Relaxed structures from a DFT study of AlCl3 adsorbed on hydroxylated wurtzite ZnO(10-10), with 3.0 terminal OH, 3.0 bridging OH and 3.0 H2O per nm²

They can include metastable forms and reference structures, such as a clean host or a free molecule. Learned potentials proposed many of the starting structures, and made any amorphous part.

A slab (AlCl3H32O80Zn64), relaxed in r2SCAN+rVV10 with the first 88 atoms held:
180
Lattice="12.9027 0 0 0 10.3924 0 0 0 35" pbc="T T F"
H 1.854 4.167 5.003
H 8.318 4.17 5.008
H 1.847 9.373 5
H 8.319 9.37 5.009
H 6.069 4.037 5.57
H 12.515 4.037 5.569
H 6.075 9.238 5.571
H 12.517 9.236 5.568
O 1.286 4.003 5.761
O 5.088 4.026 5.765
O 7.744 4.007 5.762
O 11.533 4.026 5.764
O 1.282 9.206 5.76
O 5.092 9.226 5.764
O 7.747 9.205 5.763
O 11.533 9.224 5.76
H 4.942 3.122 6.176
H 11.389 3.121 6.174
H 4.946 8.321 6.171
H 11.388 8.32 6.169
H 1.544 2.453 6.562
H 7.999 2.456 6.565
H 1.546 7.647 6.561
H 8.002 7.651 6.565
O 4.84 1.925 7.349
O 11.291 1.925 7.347
Zn 1.596 5.087 7.326
Zn 8.048 5.091 7.327
O 4.841 7.121 7.347
O 11.292 7.121 7.347
Zn 1.595 10.286 7.326
Zn 8.048 10.287 7.33
Zn 4.858 0.016 7.388
Zn 11.307 0.016 7.384
O 1.598 1.899 7.387
O 8.049 1.902 7.389
Zn 4.857 5.213 7.388
Zn 11.308 5.212 7.388
O 1.599 7.095 7.386
O 8.051 7.097 7.39
Zn 3.285 2.573 8.286
Zn 6.37 2.577 8.334
Zn 9.738 2.574 8.288
Zn 12.822 2.575 8.333
O 3.223 4.545 8.29
O 9.675 4.546 8.292
Zn 3.287 7.769 8.285
Zn 6.372 7.772 8.333
Zn 9.739 7.77 8.288
Zn 12.823 7.772 8.332
O 3.223 9.742 8.289
O 9.676 9.742 8.292
O 0.008 4.541 8.365
O 6.46 4.542 8.366
O 0.007 9.737 8.365
O 6.46 9.737 8.367
O 3.217 1.942 10.145
O 9.669 1.943 10.146
O 3.217 7.139 10.144
O 9.669 7.139 10.147
O 0 1.941 10.18
O 6.451 1.942 10.181
Zn 0.002 5.164 10.217
Zn 3.221 5.161 10.169
Zn 6.453 5.164 10.218
Zn 9.673 5.161 10.171
O 0 7.138 10.18
O 6.451 7.138 10.181
Zn 0.001 10.359 10.217
Zn 3.221 10.357 10.169
Zn 6.452 10.36 10.218
Zn 9.673 10.357 10.171
Zn 1.617 2.58 11.08
Zn 4.825 2.575 11.082
Zn 8.068 2.58 11.08
Zn 11.278 2.576 11.082
O 1.624 4.546 11.136
O 4.824 4.545 11.131
O 8.075 4.546 11.136
O 11.277 4.545 11.132
Zn 1.617 7.777 11.079
Zn 4.826 7.771 11.081
Zn 8.068 7.777 11.08
Zn 11.279 7.772 11.082
O 1.623 9.742 11.136
O 4.824 9.74 11.131
O 8.075 9.743 11.136
O 11.276 9.74 11.132
Zn 11.3 0 12.977
O 1.584 1.96 12.958
O 4.832 1.956 12.951
O 8.06 1.962 12.951
O 11.304 1.968 12.967
Zn 1.612 5.189 12.99
Zn 4.833 5.184 12.984
Zn 8.052 5.195 12.983
Zn 11.302 5.181 12.987
O 1.598 7.16 12.951
O 4.837 7.157 12.955
O 8.049 7.164 12.951
O 11.299 7.157 12.959
Zn 1.61 10.386 12.989
Zn 4.833 10.377 12.985
Zn 8.061 10.389 12.981
Zn 3.209 2.578 13.89
Zn 6.443 2.581 13.894
Zn 9.674 2.599 13.876
O 0.008 4.561 13.934
O 3.22 4.551 13.899
O 6.452 4.557 13.915
O 9.668 4.568 13.89
Zn 0.005 7.766 13.921
Zn 3.216 7.78 13.888
Zn 6.442 7.774 13.914
Zn 9.669 7.774 13.867
O 6.459 9.75 13.909
O 3.216 9.752 13.907
O 9.686 9.751 13.903
O 12.895 9.751 13.943
Zn 0.004 2.586 13.954
Zn 9.662 0.038 15.707
O 3.196 1.959 15.73
O 9.656 1.973 15.728
Zn 9.734 5.196 15.736
O 3.202 7.14 15.724
O 9.654 7.176 15.724
Zn 0.035 0.029 15.766
Zn 3.308 0.001 15.764
O 6.446 1.953 15.756
O 12.897 1.97 15.847
Zn 3.298 5.176 15.753
Zn 6.372 5.184 15.776
Zn 12.858 5.167 15.807
O 0.004 7.162 15.802
O 6.446 7.153 15.784
Zn 6.377 10.377 15.766
Zn 8.037 2.533 16.743
Zn 4.817 2.616 16.696
O 1.634 4.501 16.698
O 4.837 4.523 16.718
O 8.063 4.523 16.686
O 11.267 4.559 16.692
Zn 11.271 7.69 16.71
Zn 4.807 7.807 16.706
O 1.62 9.684 16.696
O 4.845 9.71 16.706
O 8.073 9.699 16.687
O 11.279 9.694 16.7
Zn 11.256 2.652 16.755
Zn 1.636 7.696 16.801
Zn 8.051 7.695 16.772
Zn 1.63 2.511 16.869
H 1.675 5.054 17.528
H 8.115 5.074 17.514
H 1.743 10.276 17.512
H 8.077 10.27 17.509
H 11.24 10.18 17.552
H 4.86 0.537 17.92
H 4.738 5.719 17.92
H 11.186 5.712 18.012
O 2.12 1.273 18.258
O 4.7 1.439 18.312
O 8.279 1.373 18.263
O 10.826 1.503 18.322
O 1.937 6.579 18.327
O 4.587 6.625 18.318
O 8.383 6.607 18.321
H 9.807 1.444 18.389
O 11.013 6.628 18.368
H 3.705 1.405 18.488
H 3.606 6.627 18.524
H 10.023 6.631 18.547
H 1.609 1.334 19.073
H 7.853 1.584 19.099
H 1.389 6.723 19.104
H 7.836 6.759 19.097
Cl 0.037 3.432 19.488
Al 11.624 1.758 19.883
Cl 12.762 10.363 20.216
Cl 10.153 2.168 21.341

A slab (AlCl3H32O80Zn64), relaxed in r2SCAN+rVV10 with the first 88 atoms held:
180
Lattice="12.9027 0 0 0 10.3924 0 0 0 35" pbc="T T F"
H 1.854 4.167 5.003
H 8.318 4.17 5.008
H 1.847 9.373 5
H 8.319 9.37 5.009
H 6.069 4.037 5.57
H 12.515 4.037 5.569
H 6.075 9.238 5.571
H 12.517 9.236 5.568
O 1.286 4.003 5.761
O 5.088 4.026 5.765
O 7.744 4.007 5.762
O 11.533 4.026 5.764
O 1.282 9.206 5.76
O 5.092 9.226 5.764
O 7.747 9.205 5.763
O 11.533 9.224 5.76
H 4.942 3.122 6.176
H 11.389 3.121 6.174
H 4.946 8.321 6.171
H 11.388 8.32 6.169
H 1.544 2.453 6.562
H 7.999 2.456 6.565
H 1.546 7.647 6.561
H 8.002 7.651 6.565
O 4.84 1.925 7.349
O 11.291 1.925 7.347
Zn 1.596 5.087 7.326
Zn 8.048 5.091 7.327
O 4.841 7.121 7.347
O 11.292 7.121 7.347
Zn 1.595 10.286 7.326
Zn 8.048 10.287 7.33
Zn 4.858 0.016 7.388
Zn 11.307 0.016 7.384
O 1.598 1.899 7.387
O 8.049 1.902 7.389
Zn 4.857 5.213 7.388
Zn 11.308 5.212 7.388
O 1.599 7.095 7.386
O 8.051 7.097 7.39
Zn 3.285 2.573 8.286
Zn 6.37 2.577 8.334
Zn 9.738 2.574 8.288
Zn 12.822 2.575 8.333
O 3.223 4.545 8.29
O 9.675 4.546 8.292
Zn 3.287 7.769 8.285
Zn 6.372 7.772 8.333
Zn 9.739 7.77 8.288
Zn 12.823 7.772 8.332
O 3.223 9.742 8.289
O 9.676 9.742 8.292
O 0.008 4.541 8.365
O 6.46 4.542 8.366
O 0.007 9.737 8.365
O 6.46 9.737 8.367
O 3.217 1.942 10.145
O 9.669 1.943 10.146
O 3.217 7.139 10.144
O 9.669 7.139 10.147
O 0 1.941 10.18
O 6.451 1.942 10.181
Zn 0.002 5.164 10.217
Zn 3.221 5.161 10.169
Zn 6.453 5.164 10.218
Zn 9.673 5.161 10.171
O 0 7.138 10.18
O 6.451 7.138 10.181
Zn 0.001 10.359 10.217
Zn 3.221 10.357 10.169
Zn 6.452 10.36 10.218
Zn 9.673 10.357 10.171
Zn 1.617 2.58 11.08
Zn 4.825 2.575 11.082
Zn 8.068 2.58 11.08
Zn 11.278 2.576 11.082
O 1.624 4.546 11.136
O 4.824 4.545 11.131
O 8.075 4.546 11.136
O 11.277 4.545 11.132
Zn 1.617 7.777 11.079
Zn 4.826 7.771 11.081
Zn 8.068 7.777 11.08
Zn 11.279 7.772 11.082
O 1.623 9.742 11.136
O 4.824 9.74 11.131
O 8.075 9.743 11.136
O 11.276 9.74 11.132
Zn 11.3 0.001 12.977
O 1.583 1.961 12.958
O 4.831 1.956 12.95
O 8.06 1.963 12.95
O 11.304 1.969 12.968
Zn 1.611 5.189 12.99
Zn 4.832 5.184 12.984
Zn 8.053 5.196 12.982
Zn 11.302 5.181 12.987
O 1.597 7.161 12.951
O 4.837 7.157 12.954
O 8.05 7.164 12.951
O 11.3 7.157 12.959
Zn 1.609 10.386 12.989
Zn 4.833 10.377 12.985
Zn 8.061 10.389 12.981
Zn 3.208 2.579 13.889
Zn 6.443 2.582 13.892
Zn 9.674 2.6 13.876
O 0.008 4.561 13.936
O 3.22 4.552 13.899
O 6.452 4.558 13.914
O 9.668 4.568 13.89
Zn 0.005 7.767 13.922
Zn 3.215 7.78 13.888
Zn 6.442 7.774 13.913
Zn 9.669 7.774 13.867
O 3.216 9.753 13.908
O 6.459 9.75 13.908
O 9.686 9.751 13.903
O 12.895 9.752 13.945
Zn 0.003 2.586 13.956
Zn 9.662 0.039 15.707
O 3.196 1.96 15.728
O 9.655 1.974 15.727
Zn 9.734 5.196 15.737
O 3.202 7.141 15.724
O 9.655 7.176 15.724
Zn 0.034 0.029 15.768
Zn 3.308 0.001 15.764
O 6.444 1.953 15.753
O 12.896 1.971 15.85
Zn 3.297 5.177 15.754
Zn 6.372 5.185 15.775
Zn 12.857 5.168 15.808
O 0.004 7.163 15.804
O 6.446 7.154 15.784
Zn 6.377 10.378 15.765
Zn 8.035 2.534 16.741
Zn 4.818 2.617 16.694
O 1.633 4.501 16.7
O 4.837 4.524 16.717
O 8.063 4.524 16.684
O 11.268 4.56 16.695
Zn 11.271 7.691 16.711
Zn 4.807 7.808 16.706
O 1.621 9.686 16.696
O 4.846 9.711 16.707
O 8.073 9.7 16.686
O 11.278 9.694 16.7
Zn 11.254 2.653 16.758
Zn 1.636 7.697 16.802
Zn 8.051 7.696 16.772
Zn 1.632 2.511 16.868
H 1.674 5.054 17.53
H 8.114 5.075 17.513
H 1.745 10.276 17.513
H 8.074 10.273 17.508
H 11.237 10.177 17.553
H 4.868 0.54 17.921
H 4.739 5.72 17.92
H 11.183 5.712 18.01
O 2.13 1.278 18.257
O 4.707 1.442 18.312
O 8.265 1.375 18.262
O 10.811 1.507 18.321
O 1.939 6.581 18.328
O 4.588 6.626 18.317
O 8.382 6.607 18.32
H 9.792 1.449 18.392
O 11.012 6.628 18.369
H 3.711 1.407 18.487
H 3.607 6.629 18.524
H 10.021 6.631 18.547
H 1.618 1.341 19.072
H 7.825 1.582 19.092
H 1.394 6.728 19.107
H 7.835 6.759 19.096
Cl 0.035 3.406 19.506
Al 11.623 1.726 19.879
Cl 12.756 10.316 20.152
Cl 10.171 2.099 21.365

A slab (AlCl3H32O80Zn64), relaxed in r2SCAN+rVV10 with the first 88 atoms held:
180
Lattice="12.9027 0 0 0 10.3924 0 0 0 35" pbc="T T F"
H 1.854 4.167 5.003
H 8.318 4.17 5.008
H 1.847 9.373 5
H 8.319 9.37 5.009
H 6.069 4.037 5.57
H 12.515 4.037 5.569
H 6.075 9.238 5.571
H 12.517 9.236 5.568
O 1.286 4.003 5.761
O 5.088 4.026 5.765
O 7.744 4.007 5.762
O 11.533 4.026 5.764
O 1.282 9.206 5.76
O 5.092 9.226 5.764
O 7.747 9.205 5.763
O 11.533 9.224 5.76
H 4.942 3.122 6.176
H 11.389 3.121 6.174
H 4.946 8.321 6.171
H 11.388 8.32 6.169
H 1.544 2.453 6.562
H 7.999 2.456 6.565
H 1.546 7.647 6.561
H 8.002 7.651 6.565
O 4.84 1.925 7.349
O 11.291 1.925 7.347
Zn 1.596 5.087 7.326
Zn 8.048 5.091 7.327
O 4.841 7.121 7.347
O 11.292 7.121 7.347
Zn 1.595 10.286 7.326
Zn 8.048 10.287 7.33
Zn 4.858 0.016 7.388
Zn 11.307 0.016 7.384
O 1.598 1.899 7.387
O 8.049 1.902 7.389
Zn 4.857 5.213 7.388
Zn 11.308 5.212 7.388
O 1.599 7.095 7.386
O 8.051 7.097 7.39
Zn 3.285 2.573 8.286
Zn 6.37 2.577 8.334
Zn 9.738 2.574 8.288
Zn 12.822 2.575 8.333
O 3.223 4.545 8.29
O 9.675 4.546 8.292
Zn 3.287 7.769 8.285
Zn 6.372 7.772 8.333
Zn 9.739 7.77 8.288
Zn 12.823 7.772 8.332
O 3.223 9.742 8.289
O 9.676 9.742 8.292
O 0.008 4.541 8.365
O 6.46 4.542 8.366
O 0.007 9.737 8.365
O 6.46 9.737 8.367
O 3.217 1.942 10.145
O 9.669 1.943 10.146
O 3.217 7.139 10.144
O 9.669 7.139 10.147
O 0 1.941 10.18
O 6.451 1.942 10.181
Zn 0.002 5.164 10.217
Zn 3.221 5.161 10.169
Zn 6.453 5.164 10.218
Zn 9.673 5.161 10.171
O 0 7.138 10.18
O 6.451 7.138 10.181
Zn 0.001 10.359 10.217
Zn 3.221 10.357 10.169
Zn 6.452 10.36 10.218
Zn 9.673 10.357 10.171
Zn 1.617 2.58 11.08
Zn 4.825 2.575 11.082
Zn 8.068 2.58 11.08
Zn 11.278 2.576 11.082
O 1.624 4.546 11.136
O 4.824 4.545 11.131
O 8.075 4.546 11.136
O 11.277 4.545 11.132
Zn 1.617 7.777 11.079
Zn 4.826 7.771 11.081
Zn 8.068 7.777 11.08
Zn 11.279 7.772 11.082
O 1.623 9.742 11.136
O 4.824 9.74 11.131
O 8.075 9.743 11.136
O 11.276 9.74 11.132
O 8.04 1.959 12.941
O 11.289 1.955 12.946
O 8.047 7.16 12.949
O 1.625 1.966 12.964
O 4.817 1.963 12.975
Zn 1.627 5.187 12.993
Zn 4.828 5.178 12.988
Zn 8.058 5.194 12.985
Zn 11.292 5.186 12.982
O 1.611 7.16 12.953
O 4.834 7.154 12.954
O 11.295 7.157 12.954
Zn 1.617 10.389 12.99
Zn 4.831 10.382 12.987
Zn 8.058 10.385 12.984
Zn 11.298 10.376 12.984
Zn 0 2.587 13.875
Zn 6.444 2.591 13.9
Zn 9.658 2.588 13.851
O 3.223 4.533 13.924
O 0.007 4.562 13.913
O 6.453 4.566 13.917
O 9.672 4.558 13.897
Zn 0.002 7.774 13.903
Zn 3.223 7.798 13.883
Zn 6.444 7.766 13.915
Zn 9.667 7.775 13.872
O 6.45 9.743 13.907
O 9.674 9.746 13.888
O 0.011 9.751 13.924
O 3.219 9.778 13.947
Zn 3.217 2.561 13.961
O 9.644 1.943 15.686
O 12.884 1.95 15.735
Zn 9.74 5.201 15.745
O 3.228 7.161 15.721
O 9.655 7.163 15.721
Zn 9.742 10.375 15.73
O 6.455 1.96 15.756
Zn 3.324 5.196 15.765
Zn 6.398 5.188 15.782
Zn 12.825 5.201 15.77
O 6.451 7.161 15.791
O 12.885 7.17 15.78
Zn 3.3 10.382 15.813
Zn 6.404 10.383 15.754
Zn 12.836 10.378 15.78
O 3.179 1.963 15.875
Zn 11.239 2.641 16.605
Zn 1.544 2.577 16.748
O 4.857 4.532 16.724
O 8.075 4.5 16.688
O 11.28 4.538 16.705
O 1.619 4.567 16.667
Zn 1.62 7.652 16.744
Zn 4.825 7.815 16.726
Zn 11.259 7.824 16.707
O 1.607 9.684 16.715
O 4.863 9.728 16.727
O 8.073 9.711 16.688
O 11.28 9.738 16.721
Zn 8.065 2.489 16.756
Zn 4.857 2.635 16.759
Zn 8.068 7.705 16.772
H 1.667 5.085 17.517
H 8.123 5.051 17.515
H 8.148 10.277 17.504
H 1.676 9.973 17.645
H 5.048 0.43 17.849
H 11.187 0.507 17.81
H 11.185 5.739 17.929
H 4.742 5.732 17.955
O 11.097 1.424 18.242
O 5.251 1.343 18.258
O 8.49 1.425 18.303
O 1.947 6.621 18.323
O 4.587 6.642 18.335
O 8.382 6.607 18.318
O 11.027 6.645 18.318
H 10.124 1.469 18.503
O 0.864 2.046 18.525
H 3.601 6.649 18.531
H 10.043 6.647 18.514
H 12.809 1.862 18.587
H 4.669 1.462 19.023
H 7.891 1.537 19.047
H 1.425 6.807 19.108
H 7.829 6.764 19.089
Cl 2.706 10.244 19.716
Cl 3.363 3.304 19.754
Al 1.82 1.818 19.99
Cl 0.656 1.971 21.726

A slab (AlCl3H32O80Zn64), relaxed in r2SCAN+rVV10 with the first 88 atoms held:
180
Lattice="12.9027 0 0 0 10.3924 0 0 0 35" pbc="T T F"
H 1.854 4.167 5.003
H 8.318 4.17 5.008
H 1.847 9.373 5
H 8.319 9.37 5.009
H 6.069 4.037 5.57
H 12.515 4.037 5.569
H 6.075 9.238 5.571
H 12.517 9.236 5.568
O 1.286 4.003 5.761
O 5.088 4.026 5.765
O 7.744 4.007 5.762
O 11.533 4.026 5.764
O 1.282 9.206 5.76
O 5.092 9.226 5.764
O 7.747 9.205 5.763
O 11.533 9.224 5.76
H 4.942 3.122 6.176
H 11.389 3.121 6.174
H 4.946 8.321 6.171
H 11.388 8.32 6.169
H 1.544 2.453 6.562
H 7.999 2.456 6.565
H 1.546 7.647 6.561
H 8.002 7.651 6.565
O 4.84 1.925 7.349
O 11.291 1.925 7.347
Zn 1.596 5.087 7.326
Zn 8.048 5.091 7.327
O 4.841 7.121 7.347
O 11.292 7.121 7.347
Zn 1.595 10.286 7.326
Zn 8.048 10.287 7.33
Zn 4.858 0.016 7.388
Zn 11.307 0.016 7.384
O 1.598 1.899 7.387
O 8.049 1.902 7.389
Zn 4.857 5.213 7.388
Zn 11.308 5.212 7.388
O 1.599 7.095 7.386
O 8.051 7.097 7.39
Zn 3.285 2.573 8.286
Zn 6.37 2.577 8.334
Zn 9.738 2.574 8.288
Zn 12.822 2.575 8.333
O 3.223 4.545 8.29
O 9.675 4.546 8.292
Zn 3.287 7.769 8.285
Zn 6.372 7.772 8.333
Zn 9.739 7.77 8.288
Zn 12.823 7.772 8.332
O 3.223 9.742 8.289
O 9.676 9.742 8.292
O 0.008 4.541 8.365
O 6.46 4.542 8.366
O 0.007 9.737 8.365
O 6.46 9.737 8.367
O 3.217 1.942 10.145
O 9.669 1.943 10.146
O 3.217 7.139 10.144
O 9.669 7.139 10.147
O 0 1.941 10.18
O 6.451 1.942 10.181
Zn 0.002 5.164 10.217
Zn 3.221 5.161 10.169
Zn 6.453 5.164 10.218
Zn 9.673 5.161 10.171
O 0 7.138 10.18
O 6.451 7.138 10.181
Zn 0.001 10.359 10.217
Zn 3.221 10.357 10.169
Zn 6.452 10.36 10.218
Zn 9.673 10.357 10.171
Zn 1.617 2.58 11.08
Zn 4.825 2.575 11.082
Zn 8.068 2.58 11.08
Zn 11.278 2.576 11.082
O 1.624 4.546 11.136
O 4.824 4.545 11.131
O 8.075 4.546 11.136
O 11.277 4.545 11.132
Zn 1.617 7.777 11.079
Zn 4.826 7.771 11.081
Zn 8.068 7.777 11.08
Zn 11.279 7.772 11.082
O 1.623 9.742 11.136
O 4.824 9.74 11.131
O 8.075 9.743 11.136
O 11.276 9.74 11.132
O 8.061 1.962 12.942
O 8.043 7.147 12.942
O 11.277 7.149 12.935
O 1.602 1.964 12.953
O 4.841 1.959 12.965
O 11.29 1.955 12.953
Zn 1.627 5.184 12.999
Zn 4.836 5.186 12.989
Zn 8.042 5.183 12.998
Zn 11.289 5.18 12.982
O 1.622 7.154 12.955
O 4.834 7.153 12.959
Zn 1.613 10.384 12.989
Zn 4.838 10.368 12.993
Zn 8.069 10.385 12.986
Zn 11.287 10.377 12.987
Zn 12.89 7.801 13.848
Zn 3.213 2.586 13.863
Zn 6.471 2.585 13.884
Zn 9.672 2.582 13.883
Zn 12.891 2.561 13.91
O 0.009 4.533 13.896
O 9.665 4.551 13.891
Zn 3.227 7.775 13.911
Zn 6.452 7.773 13.908
Zn 9.66 7.776 13.87
O 3.215 9.747 13.909
O 6.463 9.749 13.907
O 9.673 9.748 13.905
O 0.005 9.776 13.932
O 3.239 4.56 13.969
O 6.429 4.56 13.974
O 3.167 1.945 15.729
O 9.663 1.945 15.718
Zn 9.747 5.2 15.737
Zn 12.812 5.193 15.74
O 12.837 7.15 15.678
O 9.646 7.154 15.706
O 6.517 1.943 15.751
O 12.899 1.953 15.803
Zn 3.294 5.207 15.819
Zn 6.385 5.21 15.833
O 3.249 7.154 15.786
O 6.448 7.159 15.775
Zn 3.273 10.345 15.78
Zn 6.419 10.344 15.782
Zn 9.748 10.374 15.76
Zn 12.831 10.367 15.816
Zn 4.852 2.426 16.531
Zn 1.587 2.597 16.676
Zn 11.25 2.621 16.709
O 8.071 4.511 16.667
O 11.282 4.523 16.697
O 1.603 4.576 16.688
Zn 1.559 7.641 16.675
Zn 11.258 7.815 16.673
Zn 4.845 7.88 16.736
O 1.607 9.669 16.669
O 8.081 9.689 16.71
O 11.279 9.721 16.733
O 4.843 9.784 16.682
Zn 8.102 2.519 16.8
Zn 8.066 7.678 16.792
O 4.826 4.474 16.857
H 8.16 5.037 17.509
H 1.519 5.176 17.514
H 8.114 10.225 17.543
H 1.762 9.767 17.639
H 11.2 0.537 17.936
H 11.219 5.714 17.871
O 8.406 1.413 18.334
O 11.041 1.446 18.321
O 1.317 6.599 18.262
O 8.518 6.604 18.304
O 11.105 6.619 18.288
H 10.05 1.445 18.499
O 1.965 1.903 18.523
O 4.552 2.467 18.482
H 10.119 6.64 18.511
H 2.947 2.047 18.65
H 0.422 6.642 18.621
Al 4.821 4.353 18.671
Cl 5.122 6.878 18.767
H 5.116 1.923 19.039
H 7.904 6.625 19.045
H 7.978 1.752 19.127
H 2.103 8.007 19.12
H 1.562 2.403 19.245
O 2.385 8.949 19.154
H 3.332 8.911 19.325
Cl 6.756 4.088 19.636
Cl 3.097 4.578 19.938

A slab (H32O80Zn64), relaxed in r2SCAN+rVV10 with the first 88 atoms held:
176
Lattice="12.9027 0 0 0 10.3924 0 0 0 31" pbc="T T F"
H 1.854 4.167 5.003
H 8.318 4.17 5.008
H 1.847 9.373 5
H 8.319 9.37 5.009
H 6.069 4.037 5.57
H 12.515 4.037 5.569
H 6.075 9.238 5.571
H 12.517 9.236 5.568
O 1.286 4.003 5.761
O 5.088 4.026 5.765
O 7.744 4.007 5.762
O 11.533 4.026 5.764
O 1.282 9.206 5.76
O 5.092 9.226 5.764
O 7.747 9.205 5.763
O 11.533 9.224 5.76
H 4.942 3.122 6.176
H 11.389 3.121 6.174
H 4.946 8.321 6.171
H 11.388 8.32 6.169
H 1.544 2.453 6.562
H 7.999 2.456 6.565
H 1.546 7.647 6.561
H 8.002 7.651 6.565
O 4.84 1.925 7.349
O 11.291 1.925 7.347
Zn 1.596 5.087 7.326
Zn 8.048 5.091 7.327
O 4.841 7.121 7.347
O 11.292 7.121 7.347
Zn 1.595 10.286 7.326
Zn 8.048 10.287 7.33
Zn 4.858 0.016 7.388
Zn 11.307 0.016 7.384
O 1.598 1.899 7.387
O 8.049 1.902 7.389
Zn 4.857 5.213 7.388
Zn 11.308 5.212 7.388
O 1.599 7.095 7.386
O 8.051 7.097 7.39
Zn 3.285 2.573 8.286
Zn 6.37 2.577 8.334
Zn 9.738 2.574 8.288
Zn 12.822 2.575 8.333
O 3.223 4.545 8.29
O 9.675 4.546 8.292
Zn 3.287 7.769 8.285
Zn 6.372 7.772 8.333
Zn 9.739 7.77 8.288
Zn 12.823 7.772 8.332
O 3.223 9.742 8.289
O 9.676 9.742 8.292
O 0.008 4.541 8.365
O 6.46 4.542 8.366
O 0.007 9.737 8.365
O 6.46 9.737 8.367
O 3.217 1.942 10.145
O 9.669 1.943 10.146
O 3.217 7.139 10.144
O 9.669 7.139 10.147
O 0 1.941 10.18
O 6.451 1.942 10.181
Zn 0.002 5.164 10.217
Zn 3.221 5.161 10.169
Zn 6.453 5.164 10.218
Zn 9.673 5.161 10.171
O 0 7.138 10.18
O 6.451 7.138 10.181
Zn 0.001 10.359 10.217
Zn 3.221 10.357 10.169
Zn 6.452 10.36 10.218
Zn 9.673 10.357 10.171
Zn 1.617 2.58 11.08
Zn 4.825 2.575 11.082
Zn 8.068 2.58 11.08
Zn 11.278 2.576 11.082
O 1.624 4.546 11.136
O 4.824 4.545 11.131
O 8.075 4.546 11.136
O 11.277 4.545 11.132
Zn 1.617 7.777 11.079
Zn 4.826 7.771 11.081
Zn 8.068 7.777 11.08
Zn 11.279 7.772 11.082
O 1.623 9.742 11.136
O 4.824 9.74 11.131
O 8.075 9.743 11.136
O 11.276 9.74 11.132
O 1.597 1.964 12.952
O 4.842 1.96 12.956
O 8.051 1.962 12.952
O 11.295 1.961 12.958
Zn 1.609 5.19 12.989
Zn 4.84 5.183 12.982
Zn 8.058 5.189 12.989
Zn 11.293 5.177 12.992
O 1.599 7.16 12.953
O 4.839 7.155 12.955
O 8.047 7.159 12.953
O 11.296 7.152 12.959
Zn 1.607 10.389 12.988
Zn 4.839 10.381 12.982
Zn 8.062 10.387 12.988
Zn 11.294 10.381 12.984
Zn 3.216 2.584 13.875
Zn 6.45 2.579 13.912
Zn 9.67 2.594 13.876
Zn 12.901 2.594 13.917
O 0.009 4.569 13.932
O 3.223 4.556 13.904
O 6.451 4.557 13.926
O 9.666 4.564 13.904
Zn 0 7.769 13.917
Zn 3.216 7.782 13.875
Zn 6.445 7.779 13.906
Zn 9.669 7.768 13.874
O 0.004 9.746 13.922
O 9.674 9.74 13.896
O 3.221 9.754 13.904
O 6.453 9.755 13.925
O 3.215 1.962 15.724
O 9.655 1.952 15.716
Zn 3.299 5.192 15.748
O 9.661 7.15 15.735
O 3.209 7.158 15.724
Zn 3.301 10.391 15.748
Zn 9.751 10.388 15.734
O 0.008 1.962 15.786
O 6.444 1.968 15.791
Zn 6.381 5.183 15.782
Zn 9.765 5.18 15.772
Zn 12.82 5.184 15.813
O 6.438 7.157 15.783
O 12.896 7.165 15.809
Zn 6.38 10.389 15.78
Zn 12.846 10.39 15.774
Zn 4.815 2.637 16.699
Zn 11.269 2.635 16.688
O 1.627 4.519 16.696
O 4.832 4.546 16.738
O 8.061 4.51 16.695
O 11.281 4.519 16.696
Zn 8.056 7.708 16.731
Zn 4.812 7.833 16.694
Zn 11.263 7.827 16.655
O 1.623 9.713 16.695
O 4.834 9.741 16.734
O 8.07 9.712 16.683
O 11.29 9.757 16.718
Zn 1.622 2.513 16.756
Zn 8.076 2.501 16.754
Zn 1.626 7.707 16.766
H 8.125 5.045 17.523
H 1.678 5.065 17.522
H 1.672 10.272 17.515
H 8.118 10.271 17.505
H 4.734 0.546 17.91
H 11.178 0.54 17.861
H 4.744 5.74 17.901
O 1.933 1.431 18.325
O 4.588 1.448 18.323
O 8.372 1.411 18.32
O 11.042 1.432 18.309
O 1.956 6.637 18.335
O 4.607 6.644 18.32
O 8.368 6.667 18.337
H 3.606 1.461 18.515
H 10.063 1.453 18.503
H 3.626 6.66 18.519
H 9.847 7.027 18.613
O 10.818 7.366 18.596
H 1.358 1.603 19.076
H 7.79 1.578 19.066
H 1.389 6.786 19.096
H 7.747 6.8 19.058
H 10.806 8.2 19.079
